Relaxed crystal structures

NbPO4 (Cmcm), relaxed in r2SCAN:
{"group": "Cmcm", "cell": {"a": 5.785, "b": 8.201, "c": 5.706}, "sites": [["Nb", "4a", 0, 0, 0], ["P", "4c", 0, 0.3558, 0.25], ["O", "8f", 0, 0.251, 0.0294], ["O", "8g", 0.2173, 0.4681, 0.25]]}

GeTcO4 (Cmcm), relaxed in r2SCAN:
{"group": "Cmcm", "cell": {"a": 5.518, "b": 8.336, "c": 6.184}, "sites": [["Tc", "4a", 0, 0, 0], ["Ge", "4c", 0, 0.3447, 0.25], ["O", "8f", 0, 0.2345, 0.0154], ["O", "8g", 0.2555, 0.4807, 0.25]]}

WPO4 (Amm2), relaxed in r2SCAN:
{"group": "Amm2", "cell": {"a": 5.626, "b": 5.66, "c": 8.281}, "sites": [["W", "4c", 0.2217, 0, 0], ["P", "2a", 0, 0, 0.3482], ["P", "2b", 0.5, 0, 0.6499], ["O", "4c", 0.2254, 0, 0.2497], ["O", "4c", 0.2754, 0, 0.751], ["O", "4d", 0, 0.21, 0.471], ["O", "4e", 0.5, 0.2287, 0.538]]}

RuPO4 (Cmcm), relaxed in r2SCAN:
{"group": "Cmcm", "cell": {"a": 5.207, "b": 7.85, "c": 6.423}, "sites": [["Ru", "4a", 0, 0, 0], ["P", "4c", 0, 0.3511, 0.25], ["O", "8f", 0, 0.2514, 0.0482], ["O", "8g", 0.2462, 0.4681, 0.25]]}

MoPO4 (Cmcm), relaxed in HSE06:
{"group": "Cmcm", "cell": {"a": 5.312, "b": 8.187, "c": 6.456}, "sites": [["Mo", "4a", 0, 0, 0], ["P", "4c", 0, 0.3475, 0.25], ["O", "8f", 0, 0.2486, 0.0537], ["O", "8g", 0.2385, 0.4615, 0.25]]}

TiPO4 (Cmcm), relaxed in HSE06:
{"group": "Cmcm", "cell": {"a": 5.281, "b": 7.956, "c": 6.443}, "sites": [["Ti", "4a", 0, 0, 0], ["P", "4c", 0, 0.3476, 0.25], ["O", "8f", 0, 0.2399, 0.0557], ["O", "8g", 0.2417, 0.4593, 0.25]]}

K2CoO3 (Cmcm), relaxed in r2SCAN:
{"group": "Cmcm", "cell": {"a": 6.522, "b": 11.253, "c": 6.522}, "sites": [["O", "4a", 0, 0, 0], ["Co", "4c", 0, 0.0748, 0.25], ["K", "8f", 0, 0.6763, -0.0117], ["O", "8g", 0.2138, 0.1698, 0.25]]}
